Relaxed surfaces of Ba4Zr3TiO12 (P4/mmm)

Miller indices refer to the conventional cell with roughly a = 4.2 Å, c = 16.8 Å. A slab's termination, or an adsorbate's site, needn't be the most stable one. Unless it was free, the lattice is the bulk crystal's, which may come from another functional.

A (201) slab with F added as an adsorbate (32 Ba, 1 F, 96 O, 8 Ti and 24 Zr atoms, net moment 1 μB), relaxed in r2SCAN with the first 92 atoms held:
161
Lattice="8.3295 0 0 0 33.3937 0 0 0 24.0655" pbc="T T F"
O 1.436 23.766 6.431
O 6.902 23.779 6.415
Ba 0.051 6.373 6.893
O 1.953 8.284 7.031
O 6.415 8.305 6.999
O 4.164 24.715 7.03
Ti 2.327 25.028 7.125
Ti 6.004 25.03 7.118
O 1.945 26.877 7.142
O 6.382 26.88 7.14
Ba 0.051 10.225 7.338
Ba 4.231 10.161 7.273
O 2.093 12.293 7.444
O 6.22 12.276 7.441
O 4.164 28.877 7.438
O 0 29.019 7.478
Zr 2.073 28.969 7.501
Zr 6.256 28.971 7.501
Ba 4.162 14.309 7.791
Ba 0.002 14.354 7.795
O 2.118 31.027 7.761
O 6.212 31.028 7.759
O 0.001 33.103 7.937
O 4.164 33.157 7.941
O 2.063 16.408 7.966
O 6.267 16.415 7.962
Zr 2.083 33.103 8.028
Zr 6.247 33.109 8.028
O 0.008 4.036 8.158
O 2.054 1.811 8.29
O 6.278 1.811 8.283
Ba 4.175 18.519 8.306
Ba 8.318 18.515 8.319
Ba 8.325 22.621 8.343
O 4.162 3.92 8.428
O 2.126 20.508 8.515
O 6.204 20.496 8.496
Zr 2.112 3.832 8.583
Zr 6.219 3.844 8.578
O 6.318 5.976 8.649
O 1.995 5.998 8.686
Ba 4.153 22.519 8.745
Ti 2.279 7.925 8.762
Ti 6.323 7.936 8.752
O 4.129 8.009 8.938
O 2.064 24.673 8.94
O 6.271 24.67 8.927
O 8.221 7.94 8.989
O 2.082 9.872 9.198
O 6.247 9.872 9.198
Ba 0 26.577 9.199
Ba 4.165 26.577 9.199
O 0 11.995 9.465
Zr 2.082 11.992 9.465
O 4.165 11.995 9.465
Zr 6.247 11.992 9.465
O 2.082 28.692 9.465
O 6.247 28.692 9.465
O 2.082 14.08 9.727
O 6.247 14.08 9.727
Ba 0 30.774 9.727
Ba 4.165 30.774 9.727
O 0 16.177 9.991
Zr 2.082 16.177 9.991
O 4.165 16.177 9.991
Zr 6.247 16.177 9.991
O 2.082 32.874 9.991
O 6.247 32.874 9.991
Ba 0 1.581 10.255
Ba 4.165 1.581 10.255
O 2.082 18.275 10.254
O 6.247 18.275 10.254
O 2.082 3.663 10.516
O 6.247 3.663 10.516
O 0 20.359 10.516
Zr 2.082 20.363 10.517
O 4.165 20.359 10.516
Zr 6.247 20.363 10.517
Ba 0 5.777 10.782
Ba 4.165 5.777 10.782
O 2.082 22.483 10.783
O 6.247 22.483 10.783
O 2.082 7.699 11.024
O 6.247 7.699 11.024
O 0 24.396 11.024
Ti 2.082 24.396 11.024
O 4.165 24.396 11.024
Ti 6.247 24.396 11.024
Ba 0 9.621 11.265
Ba 4.165 9.621 11.265
O 2.082 26.309 11.264
O 6.247 26.309 11.264
O 4.167 28.431 11.531
O 2.1 11.692 11.613
O 6.256 11.708 11.609
O 0.002 28.358 11.573
Zr 2.08 28.415 11.626
Zr 6.254 28.417 11.627
O 2.039 30.51 11.846
O 6.305 30.508 11.846
Ba 0.005 13.759 11.957
Ba 4.174 13.76 11.954
O 0.01 32.685 12.047
O 2.077 15.874 12.147
O 6.253 15.868 12.144
O 4.173 32.506 12.15
Zr 2.089 32.624 12.179
Zr 6.258 32.623 12.177
O 2.182 1.315 12.368
O 6.195 1.308 12.355
Ba 4.169 17.944 12.43
Ba 8.327 17.934 12.403
O 4.189 3.521 12.491
O 0.033 3.218 12.596
O 2.051 19.976 12.663
O 6.27 20.027 12.679
Zr 2.087 3.445 12.776
Zr 6.305 3.443 12.761
Ti 1.889 7.508 12.823
Ti 6.191 7.511 12.82
Ba 0.041 22.278 12.798
O 0.087 7.444 12.881
O 2.073 24.238 12.878
O 6.263 24.214 12.885
O 6.31 5.534 12.972
O 2.21 5.583 12.994
Ba 4.184 22.284 12.984
O 4.377 7.37 13.087
Ba 0.001 26.057 13.157
Ba 4.163 26.082 13.164
O 2.141 9.305 13.335
O 6.333 9.338 13.307
Zr 2.1 11.417 13.563
Zr 6.265 11.42 13.561
O 2.147 28.189 13.619
O 6.185 28.188 13.619
O 0.029 11.437 13.661
O 4.188 11.417 13.663
O 2.1 13.51 13.84
O 6.256 13.508 13.845
Ba 4.168 30.211 13.757
Ba 0.007 30.309 13.786
Zr 2.083 15.574 14.095
Zr 6.249 15.577 14.098
O 0.004 15.59 14.174
O 4.16 15.599 14.165
O 1.956 32.328 14.166
O 6.386 32.334 14.166
Ba 0.013 1.05 14.314
Ba 4.188 1.099 14.324
O 6.232 17.649 14.407
O 2.06 17.691 14.394
Zr 2.064 19.697 14.593
Zr 6.274 19.683 14.618
O 2.401 3.016 14.66
O 5.98 3 14.651
Ba 4.227 5.142 14.704
O 4.141 19.792 14.725
F 2.08 21.807 14.747
O 8.316 19.883 14.779
O 5.761 21.623 15.166

A (201) slab with F added as an adsorbate (32 Ba, 1 F, 96 O, 8 Ti and 24 Zr atoms), relaxed in r2SCAN with the first 92 atoms held:
161
Lattice="8.3295 0 0 0 33.3937 0 0 0 24.0655" pbc="T T F"
O 0.101 19.927 6.691
O 4.07 19.944 6.686
O 2.395 2.99 6.921
O 5.965 2.989 6.925
Ba 4.223 5.126 6.865
Zr 6.255 19.918 6.932
O 6.257 21.817 6.945
Zr 2.086 19.55 6.956
Ba 0.011 1.01 7.316
Ba 4.185 1.057 7.298
O 2.091 17.662 7.271
O 6.252 17.708 7.257
O 0.02 15.623 7.478
O 4.156 15.624 7.479
Zr 6.25 15.69 7.536
O 2.021 32.301 7.486
O 6.304 32.3 7.485
Zr 2.086 15.533 7.565
O 2.101 13.526 7.818
O 6.26 13.552 7.819
Ba 4.166 30.271 7.842
Ba 8.328 30.308 7.829
O 4.178 11.444 7.983
O 0.027 11.459 7.977
O 2.103 28.187 8.017
O 6.226 28.192 8.015
Zr 2.093 11.438 8.078
Zr 6.26 11.509 8.067
O 2.134 9.336 8.279
O 6.325 9.369 8.304
Ba 4.165 26.14 8.409
Ba 8.328 26.124 8.418
O 4.363 7.39 8.479
O 6.282 5.539 8.593
O 2.22 5.583 8.579
O 0.096 7.445 8.677
Ti 1.897 7.512 8.747
Ti 6.179 7.539 8.743
Ba 4.284 22.304 8.66
Ba 8.229 22.297 8.732
O 2.085 24.206 8.665
O 6.244 24.271 8.711
Zr 2.077 3.444 8.794
Zr 6.303 3.449 8.805
O 2.089 20.123 8.837
O 6.24 19.97 8.938
O 0.025 3.262 8.986
O 4.18 3.483 9.096
O 2.082 1.319 9.245
O 6.247 1.319 9.245
Ba 0 18.018 9.245
Ba 4.165 18.018 9.245
O 2.082 15.918 9.509
O 6.247 15.918 9.509
O 0 32.615 9.509
Zr 2.082 32.615 9.509
O 4.165 32.615 9.509
Zr 6.247 32.615 9.509
Ba 0 13.818 9.773
Ba 4.165 13.818 9.773
O 2.082 30.517 9.772
O 6.247 30.517 9.772
O 2.082 11.736 10.034
O 6.247 11.736 10.034
O 0 28.433 10.034
Zr 2.082 28.429 10.035
O 4.165 28.433 10.034
Zr 6.247 28.429 10.035
Ba 0 9.621 10.3
Ba 4.165 9.621 10.3
O 2.082 26.309 10.301
O 6.247 26.309 10.301
O 2.082 7.699 10.542
O 6.247 7.699 10.542
O 0 24.396 10.542
Ti 2.082 24.396 10.542
O 4.165 24.396 10.542
Ti 6.247 24.396 10.542
Ba 0 5.777 10.783
Ba 4.165 5.777 10.783
O 2.082 22.483 10.782
O 6.247 22.483 10.782
O 2.082 3.663 11.049
O 6.247 3.663 11.049
O 0 20.359 11.049
Zr 2.082 20.363 11.049
O 4.165 20.359 11.049
Zr 6.247 20.363 11.049
Ba 0 1.581 11.311
Ba 4.165 1.581 11.311
O 2.082 18.275 11.311
O 6.247 18.275 11.311
O 0.002 16.217 11.582
O 4.165 16.205 11.612
Zr 2.081 16.189 11.707
Zr 6.248 16.194 11.693
O 2.075 32.844 11.662
O 6.255 32.82 11.661
O 2.072 14.103 11.881
O 6.268 14.101 11.88
Ba -0.001 30.813 11.987
Ba 4.166 30.815 11.991
O 4.168 12.077 12.109
O 0.004 12.031 12.154
Zr 2.09 11.985 12.229
Zr 6.234 11.985 12.217
O 2.102 28.688 12.183
O 6.228 28.692 12.184
O 6.247 9.912 12.345
Ba 4.168 26.676 12.284
O 2.152 9.923 12.383
Ba 8.327 26.638 12.389
O 0.124 7.99 12.585
O 4.201 8.011 12.616
O 2.058 24.716 12.61
O 6.279 24.714 12.622
O 6.352 6.048 12.768
Ti 1.991 7.915 12.845
Ti 6.049 7.91 12.77
Ba 4.152 22.54 12.817
O 2.023 5.993 12.944
Zr 2.108 3.858 12.974
O 4.157 3.908 13.041
Zr 6.204 3.84 13.105
O 2.129 20.517 13.053
O 6.201 20.505 13.071
O 0.04 4.017 13.191
Ba 8.325 22.647 13.2
O 2.067 1.803 13.33
O 6.269 1.783 13.278
Ba 4.173 18.576 13.277
Ba 8.319 18.565 13.265
Zr 2.081 33.141 13.61
Zr 6.25 33.135 13.608
O 6.284 16.449 13.68
O 2.05 16.453 13.685
O 0.001 33.094 13.735
O 4.166 33.13 13.718
Ba 4.166 14.285 13.834
Ba 8.319 14.333 13.817
O 2.114 31.035 13.903
O 6.216 31.032 13.909
Zr 2.078 28.962 14.143
Zr 6.253 28.962 14.146
O 2.13 12.317 14.207
O 6.227 12.308 14.2
O 4.165 28.901 14.221
O 0.001 29.047 14.16
Ba 8.27 10.152 14.265
Ba 4.1 10.046 14.36
Ti 2.331 25.048 14.422
Ti 6.001 25.048 14.431
O 6.356 8.295 14.51
O 4.164 24.751 14.504
O 1.921 26.888 14.473
O 6.409 26.89 14.476
O 1.941 8.353 14.578
Ba 8.128 6.252 14.74
F 6.384 4.419 15.117
O 1.458 23.762 15.102
O 6.878 23.769 15.119

A (201) slab with F added as an adsorbate (32 Ba, 1 F, 96 O, 8 Ti and 24 Zr atoms, net moment 1 μB), relaxed in r2SCAN with the first 92 atoms held:
161
Lattice="8.3295 0 0 0 33.3937 0 0 0 24.0655" pbc="T T F"
O 1.436 23.766 6.431
O 6.902 23.779 6.415
Ba 0.051 6.373 6.893
O 1.953 8.284 7.031
O 6.415 8.305 6.999
O 4.164 24.715 7.03
Ti 2.327 25.028 7.125
Ti 6.004 25.03 7.118
O 1.945 26.877 7.142
O 6.382 26.88 7.14
Ba 0.051 10.225 7.338
Ba 4.231 10.161 7.273
O 2.093 12.293 7.444
O 6.22 12.276 7.441
O 4.164 28.877 7.438
O 0 29.019 7.478
Zr 2.073 28.969 7.501
Zr 6.256 28.971 7.501
Ba 4.162 14.309 7.791
Ba 0.002 14.354 7.795
O 2.118 31.027 7.761
O 6.212 31.028 7.759
O 0.001 33.103 7.937
O 4.164 33.157 7.941
O 2.063 16.408 7.966
O 6.267 16.415 7.962
Zr 2.083 33.103 8.028
Zr 6.247 33.109 8.028
O 0.008 4.036 8.158
O 2.054 1.811 8.29
O 6.278 1.811 8.283
Ba 4.175 18.519 8.306
Ba 8.318 18.515 8.319
Ba 8.325 22.621 8.343
O 4.162 3.92 8.428
O 2.126 20.508 8.515
O 6.204 20.496 8.496
Zr 2.112 3.832 8.583
Zr 6.219 3.844 8.578
O 6.318 5.976 8.649
O 1.995 5.998 8.686
Ba 4.153 22.519 8.745
Ti 2.279 7.925 8.762
Ti 6.323 7.936 8.752
O 4.129 8.009 8.938
O 2.064 24.673 8.94
O 6.271 24.67 8.927
O 8.221 7.94 8.989
O 2.082 9.872 9.198
O 6.247 9.872 9.198
Ba 0 26.577 9.199
Ba 4.165 26.577 9.199
O 0 11.995 9.465
Zr 2.082 11.992 9.465
O 4.165 11.995 9.465
Zr 6.247 11.992 9.465
O 2.082 28.692 9.465
O 6.247 28.692 9.465
O 2.082 14.08 9.727
O 6.247 14.08 9.727
Ba 0 30.774 9.727
Ba 4.165 30.774 9.727
O 0 16.177 9.991
Zr 2.082 16.177 9.991
O 4.165 16.177 9.991
Zr 6.247 16.177 9.991
O 2.082 32.874 9.991
O 6.247 32.874 9.991
Ba 0 1.581 10.255
Ba 4.165 1.581 10.255
O 2.082 18.275 10.254
O 6.247 18.275 10.254
O 2.082 3.663 10.516
O 6.247 3.663 10.516
O 0 20.359 10.516
Zr 2.082 20.363 10.517
O 4.165 20.359 10.516
Zr 6.247 20.363 10.517
Ba 0 5.777 10.782
Ba 4.165 5.777 10.782
O 2.082 22.483 10.783
O 6.247 22.483 10.783
O 2.082 7.699 11.024
O 6.247 7.699 11.024
O 0 24.396 11.024
Ti 2.082 24.396 11.024
O 4.165 24.396 11.024
Ti 6.247 24.396 11.024
Ba 0 9.621 11.265
Ba 4.165 9.621 11.265
O 2.082 26.309 11.264
O 6.247 26.309 11.264
O 4.167 28.432 11.529
O 2.101 11.69 11.612
O 6.256 11.71 11.608
O 0.002 28.354 11.576
Zr 2.08 28.417 11.63
Zr 6.254 28.415 11.629
O 2.037 30.509 11.848
O 6.306 30.507 11.849
Ba 0.002 13.762 11.955
Ba 4.18 13.763 11.952
O 0.01 32.688 12.044
O 2.079 15.873 12.148
O 6.255 15.878 12.144
O 4.173 32.503 12.154
Zr 2.089 32.624 12.18
Zr 6.258 32.622 12.177
O 2.184 1.315 12.368
O 6.193 1.307 12.355
Ba 4.173 17.965 12.436
Ba 8.328 17.959 12.416
O 4.189 3.523 12.489
O 0.033 3.217 12.596
O 6.266 20.029 12.631
O 2.067 20.231 12.741
Ba 8.325 22.225 12.718
Zr 2.088 3.444 12.775
Zr 6.304 3.444 12.761
Ti 1.889 7.506 12.822
Ti 6.189 7.513 12.82
O 0.089 7.445 12.881
Ba 4.216 22.225 12.87
O 2.074 24.193 12.895
O 6.261 24.218 12.874
O 6.31 5.535 12.971
O 2.21 5.583 12.993
O 4.377 7.372 13.086
Ba 0 26.045 13.161
Ba 4.167 26.068 13.174
O 2.141 9.306 13.335
O 6.335 9.341 13.303
Zr 2.101 11.409 13.561
Zr 6.266 11.424 13.561
O 2.15 28.186 13.62
O 6.182 28.183 13.62
O 0.03 11.44 13.661
O 4.189 11.419 13.66
O 2.104 13.508 13.84
O 6.257 13.517 13.837
Ba 4.17 30.206 13.761
Ba 0.006 30.307 13.79
Zr 2.085 15.553 14.091
Zr 6.252 15.59 14.098
O 0.008 15.592 14.17
O 4.163 15.607 14.165
O 1.951 32.33 14.166
O 6.39 32.335 14.167
Ba 0.012 1.048 14.315
Ba 4.189 1.096 14.327
O 2.057 17.679 14.408
O 6.246 17.669 14.396
O 4.162 19.84 14.542
Zr 6.275 19.713 14.585
O 8.308 19.958 14.588
O 2.405 3.016 14.659
O 5.977 3 14.65
Ba 4.227 5.14 14.706
Zr 2.068 19.631 14.705
O 5.746 21.653 15.086
F 2.097 20.628 16.403

A (201) slab with F added as an adsorbate (32 Ba, 1 F, 96 O, 8 Ti and 24 Zr atoms), relaxed in r2SCAN with the first 92 atoms held:
161
Lattice="8.3295 0 0 0 33.3937 0 0 0 24.0655" pbc="T T F"
O 1.436 23.766 6.431
O 6.902 23.779 6.415
Ba 0.051 6.373 6.893
O 1.953 8.284 7.031
O 6.415 8.305 6.999
O 4.164 24.715 7.03
Ti 2.327 25.028 7.125
Ti 6.004 25.03 7.118
O 1.945 26.877 7.142
O 6.382 26.88 7.14
Ba 0.051 10.225 7.338
Ba 4.231 10.161 7.273
O 2.093 12.293 7.444
O 6.22 12.276 7.441
O 4.164 28.877 7.438
O 0 29.019 7.478
Zr 2.073 28.969 7.501
Zr 6.256 28.971 7.501
Ba 4.162 14.309 7.791
Ba 0.002 14.354 7.795
O 2.118 31.027 7.761
O 6.212 31.028 7.759
O 0.001 33.103 7.937
O 4.164 33.157 7.941
O 2.063 16.408 7.966
O 6.267 16.415 7.962
Zr 2.083 33.103 8.028
Zr 6.247 33.109 8.028
O 0.008 4.036 8.158
O 2.054 1.811 8.29
O 6.278 1.811 8.283
Ba 4.175 18.519 8.306
Ba 8.318 18.515 8.319
Ba 8.325 22.621 8.343
O 4.162 3.92 8.428
O 2.126 20.508 8.515
O 6.204 20.496 8.496
Zr 2.112 3.832 8.583
Zr 6.219 3.844 8.578
O 6.318 5.976 8.649
O 1.995 5.998 8.686
Ba 4.153 22.519 8.745
Ti 2.279 7.925 8.762
Ti 6.323 7.936 8.752
O 4.129 8.009 8.938
O 2.064 24.673 8.94
O 6.271 24.67 8.927
O 8.221 7.94 8.989
O 2.082 9.872 9.198
O 6.247 9.872 9.198
Ba 0 26.577 9.199
Ba 4.165 26.577 9.199
O 0 11.995 9.465
Zr 2.082 11.992 9.465
O 4.165 11.995 9.465
Zr 6.247 11.992 9.465
O 2.082 28.692 9.465
O 6.247 28.692 9.465
O 2.082 14.08 9.727
O 6.247 14.08 9.727
Ba 0 30.774 9.727
Ba 4.165 30.774 9.727
O 0 16.177 9.991
Zr 2.082 16.177 9.991
O 4.165 16.177 9.991
Zr 6.247 16.177 9.991
O 2.082 32.874 9.991
O 6.247 32.874 9.991
Ba 0 1.581 10.255
Ba 4.165 1.581 10.255
O 2.082 18.275 10.254
O 6.247 18.275 10.254
O 2.082 3.663 10.516
O 6.247 3.663 10.516
O 0 20.359 10.516
Zr 2.082 20.363 10.517
O 4.165 20.359 10.516
Zr 6.247 20.363 10.517
Ba 0 5.777 10.782
Ba 4.165 5.777 10.782
O 2.082 22.483 10.783
O 6.247 22.483 10.783
O 2.082 7.699 11.024
O 6.247 7.699 11.024
O 0 24.396 11.024
Ti 2.082 24.396 11.024
O 4.165 24.396 11.024
Ti 6.247 24.396 11.024
Ba 0 9.621 11.265
Ba 4.165 9.621 11.265
O 2.082 26.309 11.264
O 6.247 26.309 11.264
O 0.001 28.348 11.541
O 4.165 28.413 11.529
O 6.253 11.734 11.615
O 2.096 11.772 11.611
Zr 2.078 28.43 11.645
Zr 6.253 28.426 11.643
O 2.036 30.503 11.818
O 6.299 30.502 11.821
Ba 4.189 13.767 11.93
Ba 8.32 13.768 11.931
O 2.084 15.813 12.13
O 6.255 15.885 12.143
O 4.167 32.492 12.095
O 0.005 32.635 12.07
Zr 2.084 32.63 12.199
Zr 6.252 32.641 12.193
O 2.162 1.299 12.336
O 6.189 1.297 12.315
Ba 4.243 17.948 12.427
Ba 8.261 17.949 12.426
O 0.006 3.214 12.556
O 4.19 3.449 12.554
O 6.243 19.948 12.647
Zr 2.06 3.443 12.743
O 2.09 20.157 12.746
Zr 6.275 3.466 12.802
O 2.187 5.519 12.771
Ti 6.212 7.516 12.818
Ba 8.238 22.281 12.816
O 0.052 7.45 12.899
Ti 1.852 7.493 12.941
Ba 4.276 22.288 12.889
O 2.086 24.195 12.904
O 6.243 24.261 12.856
O 6.27 5.546 13.003
O 4.402 7.413 13.034
O 2.089 9.389 13.19
Ba 4.165 26.098 13.161
Ba 8.329 26.075 13.155
O 6.333 9.36 13.316
Zr 2.098 11.402 13.549
Zr 6.262 11.457 13.572
O 2.114 28.171 13.622
O 6.218 28.174 13.623
O 4.184 11.424 13.678
O 0.019 11.456 13.681
Ba 4.171 30.289 13.776
Ba 8.326 30.338 13.793
O 2.101 13.501 13.874
O 6.259 13.525 13.853
Zr 2.089 15.512 14.07
Zr 6.254 15.654 14.12
O 0.017 15.6 14.187
O 4.164 15.601 14.183
O 2.042 32.255 14.163
O 6.301 32.273 14.164
Ba 4.17 1.154 14.33
O 2.094 17.659 14.289
Ba 8.313 1.191 14.37
O 6.252 17.686 14.36
O 2.285 2.991 14.644
Zr 2.088 19.551 14.607
O 6.258 21.822 14.633
O 6.149 2.833 14.65
Ba 3.984 5.356 14.727
Zr 6.257 19.932 14.657
F 2.26 7.177 14.842
O 0.097 19.908 14.886
O 4.077 19.925 14.89

A (201) slab with F added as an adsorbate (32 Ba, 1 F, 96 O, 8 Ti and 24 Zr atoms), relaxed in r2SCAN with the first 92 atoms held:
161
Lattice="8.3295 0 0 0 33.3937 0 0 0 24.0655" pbc="T T F"
O 1.436 23.766 6.431
O 6.902 23.779 6.415
Ba 0.051 6.373 6.893
O 1.953 8.284 7.031
O 6.415 8.305 6.999
O 4.164 24.715 7.03
Ti 2.327 25.028 7.125
Ti 6.004 25.03 7.118
O 1.945 26.877 7.142
O 6.382 26.88 7.14
Ba 0.051 10.225 7.338
Ba 4.231 10.161 7.273
O 2.093 12.293 7.444
O 6.22 12.276 7.441
O 4.164 28.877 7.438
O 0 29.019 7.478
Zr 2.073 28.969 7.501
Zr 6.256 28.971 7.501
Ba 4.162 14.309 7.791
Ba 0.002 14.354 7.795
O 2.118 31.027 7.761
O 6.212 31.028 7.759
O 0.001 33.103 7.937
O 4.164 33.157 7.941
O 2.063 16.408 7.966
O 6.267 16.415 7.962
Zr 2.083 33.103 8.028
Zr 6.247 33.109 8.028
O 0.008 4.036 8.158
O 2.054 1.811 8.29
O 6.278 1.811 8.283
Ba 4.175 18.519 8.306
Ba 8.318 18.515 8.319
Ba 8.325 22.621 8.343
O 4.162 3.92 8.428
O 2.126 20.508 8.515
O 6.204 20.496 8.496
Zr 2.112 3.832 8.583
Zr 6.219 3.844 8.578
O 6.318 5.976 8.649
O 1.995 5.998 8.686
Ba 4.153 22.519 8.745
Ti 2.279 7.925 8.762
Ti 6.323 7.936 8.752
O 4.129 8.009 8.938
O 2.064 24.673 8.94
O 6.271 24.67 8.927
O 8.221 7.94 8.989
O 2.082 9.872 9.198
O 6.247 9.872 9.198
Ba 0 26.577 9.199
Ba 4.165 26.577 9.199
O 0 11.995 9.465
Zr 2.082 11.992 9.465
O 4.165 11.995 9.465
Zr 6.247 11.992 9.465
O 2.082 28.692 9.465
O 6.247 28.692 9.465
O 2.082 14.08 9.727
O 6.247 14.08 9.727
Ba 0 30.774 9.727
Ba 4.165 30.774 9.727
O 0 16.177 9.991
Zr 2.082 16.177 9.991
O 4.165 16.177 9.991
Zr 6.247 16.177 9.991
O 2.082 32.874 9.991
O 6.247 32.874 9.991
Ba 0 1.581 10.255
Ba 4.165 1.581 10.255
O 2.082 18.275 10.254
O 6.247 18.275 10.254
O 2.082 3.663 10.516
O 6.247 3.663 10.516
O 0 20.359 10.516
Zr 2.082 20.363 10.517
O 4.165 20.359 10.516
Zr 6.247 20.363 10.517
Ba 0 5.777 10.782
Ba 4.165 5.777 10.782
O 2.082 22.483 10.783
O 6.247 22.483 10.783
O 2.082 7.699 11.024
O 6.247 7.699 11.024
O 0 24.396 11.024
Ti 2.082 24.396 11.024
O 4.165 24.396 11.024
Ti 6.247 24.396 11.024
Ba 0 9.621 11.265
Ba 4.165 9.621 11.265
O 2.082 26.309 11.264
O 6.247 26.309 11.264
O 0.003 28.338 11.495
O 4.167 28.424 11.539
O 2.101 11.673 11.613
O 6.259 11.702 11.609
Zr 6.255 28.418 11.649
Zr 2.06 28.457 11.676
O 2.049 30.529 11.795
Ba 4.2 13.764 11.943
Ba 8.319 13.766 11.944
O 6.317 30.515 11.987
O 0.01 32.784 11.998
O 2.087 15.793 12.129
O 6.257 15.869 12.142
Zr 2.064 32.571 12.226
O 4.172 32.552 12.172
Zr 6.26 32.641 12.189
O 6.157 1.367 12.262
O 2.2 1.336 12.372
Ba 4.245 17.954 12.427
Ba 8.262 17.957 12.425
O 4.188 3.593 12.466
O 0.032 3.272 12.593
O 6.244 19.929 12.647
Zr 6.294 3.412 12.75
O 2.091 20.121 12.745
Zr 2.099 3.401 12.776
Ti 1.895 7.486 12.822
Ti 6.202 7.502 12.82
Ba 8.244 22.303 12.812
O 0.08 7.457 12.893
Ba 4.271 22.309 12.885
O 2.091 24.166 12.899
O 6.242 24.243 12.854
O 2.213 5.612 12.994
O 6.297 5.566 12.968
O 4.368 7.4 13.087
Ba 4.17 26.107 13.168
Ba 8.315 26.092 13.168
O 6.33 9.332 13.331
O 2.152 9.292 13.36
Zr 2.106 11.387 13.561
Zr 6.268 11.448 13.571
O 6.282 27.98 13.567
O 2.136 28.145 13.637
O 0.033 11.399 13.665
O 4.193 11.396 13.664
O 6.271 13.497 13.838
O 2.105 13.465 13.858
Ba 4.16 30.167 13.981
Zr 2.093 15.5 14.067
Zr 6.259 15.651 14.121
O 0.023 15.567 14.184
O 4.167 15.567 14.179
Ba 8.007 30.267 14.163
O 1.945 32.381 14.202
O 6.452 32.631 14.159
Ba 0.016 1.04 14.347
O 2.096 17.631 14.298
Ba 4.199 1.033 14.353
O 6.257 17.662 14.36
O 5.956 3.002 14.641
Zr 2.09 19.531 14.608
O 6.258 21.813 14.634
O 2.452 3.057 14.668
Ba 4.221 5.084 14.743
Zr 6.258 19.931 14.656
O 0.099 19.884 14.885
O 4.079 19.899 14.887
F 6.008 30.096 15.636

A (201) slab (32 Ba, 96 O, 8 Ti and 24 Zr atoms), relaxed in HSE06+D4 with the first 92 atoms held:
160
Lattice="8.3295 0 0 0 33.3937 0 0 0 24.0655" pbc="T T F"
O 1.436 23.766 6.431
O 6.902 23.779 6.415
Ba 0.051 6.373 6.893
O 1.953 8.284 7.031
O 6.415 8.305 6.999
O 4.164 24.715 7.03
Ti 2.327 25.028 7.125
Ti 6.004 25.03 7.118
O 1.945 26.877 7.142
O 6.382 26.88 7.14
Ba 0.051 10.225 7.338
Ba 4.231 10.161 7.273
O 2.093 12.293 7.444
O 6.22 12.276 7.441
O 4.164 28.877 7.438
O 0 29.019 7.478
Zr 2.073 28.969 7.501
Zr 6.256 28.971 7.501
Ba 4.162 14.309 7.791
Ba 0.002 14.354 7.795
O 2.118 31.027 7.761
O 6.212 31.028 7.759
O 0.001 33.103 7.937
O 4.164 33.157 7.941
O 2.063 16.408 7.966
O 6.267 16.415 7.962
Zr 2.083 33.103 8.028
Zr 6.247 33.109 8.028
O 0.008 4.036 8.158
O 2.054 1.811 8.29
O 6.278 1.811 8.283
Ba 4.175 18.519 8.306
Ba 8.318 18.515 8.319
Ba 8.325 22.621 8.343
O 4.162 3.92 8.428
O 2.126 20.508 8.515
O 6.204 20.496 8.496
Zr 2.112 3.832 8.583
Zr 6.219 3.844 8.578
O 6.318 5.976 8.649
O 1.995 5.998 8.686
Ba 4.153 22.519 8.745
Ti 2.279 7.925 8.762
Ti 6.323 7.936 8.752
O 4.129 8.009 8.938
O 2.064 24.673 8.94
O 6.271 24.67 8.927
O 8.221 7.94 8.989
O 2.082 9.872 9.198
O 6.247 9.872 9.198
Ba 0 26.577 9.199
Ba 4.165 26.577 9.199
O 0 11.995 9.465
Zr 2.082 11.992 9.465
O 4.165 11.995 9.465
Zr 6.247 11.992 9.465
O 2.082 28.692 9.465
O 6.247 28.692 9.465
O 2.082 14.08 9.727
O 6.247 14.08 9.727
Ba 0 30.774 9.727
Ba 4.165 30.774 9.727
O 0 16.177 9.991
Zr 2.082 16.177 9.991
O 4.165 16.177 9.991
Zr 6.247 16.177 9.991
O 2.082 32.874 9.991
O 6.247 32.874 9.991
Ba 0 1.581 10.255
Ba 4.165 1.581 10.255
O 2.082 18.275 10.254
O 6.247 18.275 10.254
O 2.082 3.663 10.516
O 6.247 3.663 10.516
O 0 20.359 10.516
Zr 2.082 20.363 10.517
O 4.165 20.359 10.516
Zr 6.247 20.363 10.517
Ba 0 5.777 10.782
Ba 4.165 5.777 10.782
O 2.082 22.483 10.783
O 6.247 22.483 10.783
O 2.082 7.699 11.024
O 6.247 7.699 11.024
O 0 24.396 11.024
Ti 2.082 24.396 11.024
O 4.165 24.396 11.024
Ti 6.247 24.396 11.024
Ba 0 9.621 11.265
Ba 4.165 9.621 11.265
O 2.082 26.309 11.264
O 6.247 26.309 11.264
O 4.166 28.429 11.494
O 2.102 11.669 11.587
O 6.259 11.706 11.582
O 0.003 28.353 11.568
Zr 2.08 28.424 11.608
Zr 6.254 28.418 11.606
O 2.045 30.51 11.821
O 6.3 30.507 11.82
Ba 4.201 13.748 11.924
Ba 8.318 13.75 11.925
O 0.01 32.679 12.006
O 2.086 15.79 12.098
O 6.258 15.874 12.116
O 4.173 32.508 12.147
Zr 6.258 32.625 12.15
Zr 2.09 32.626 12.154
O 2.179 1.313 12.344
O 6.201 1.303 12.331
Ba 4.254 17.925 12.398
Ba 8.254 17.926 12.395
O 4.189 3.515 12.464
O 0.035 3.217 12.578
O 6.244 19.917 12.616
Zr 2.087 3.445 12.745
Zr 6.312 3.451 12.729
O 2.09 20.153 12.72
Ti 1.879 7.501 12.802
Ti 6.191 7.521 12.802
Ba 8.238 22.271 12.779
O 6.249 24.262 12.834
O 6.311 5.529 12.936
O 0.097 7.437 12.859
Ba 4.283 22.284 12.86
O 2.078 24.205 12.878
O 2.214 5.586 12.963
O 4.401 7.365 13.073
Ba 0.002 26.055 13.109
Ba 4.165 26.102 13.123
O 2.14 9.29 13.319
O 6.338 9.339 13.271
Zr 2.103 11.388 13.518
Zr 6.27 11.442 13.524
O 0.035 11.424 13.603
O 4.191 11.404 13.602
O 2.18 28.196 13.582
O 6.151 28.198 13.582
Ba 4.174 30.196 13.708
Ba 0.005 30.348 13.743
O 2.109 13.47 13.813
O 6.267 13.502 13.794
Zr 2.093 15.488 14.017
O 0.024 15.573 14.13
O 4.167 15.574 14.125
Zr 6.258 15.631 14.073
O 1.915 32.331 14.121
O 6.424 32.333 14.122
O 2.097 17.629 14.233
Ba 0.011 1.037 14.259
Ba 4.193 1.135 14.272
O 6.257 17.65 14.321
O 2.415 3.023 14.615
O 5.968 3.01 14.605
Ba 4.234 5.139 14.649
Zr 2.09 19.512 14.554
Zr 6.259 19.897 14.606
O 6.257 21.775 14.59
O 0.103 19.861 14.834
O 4.074 19.877 14.836
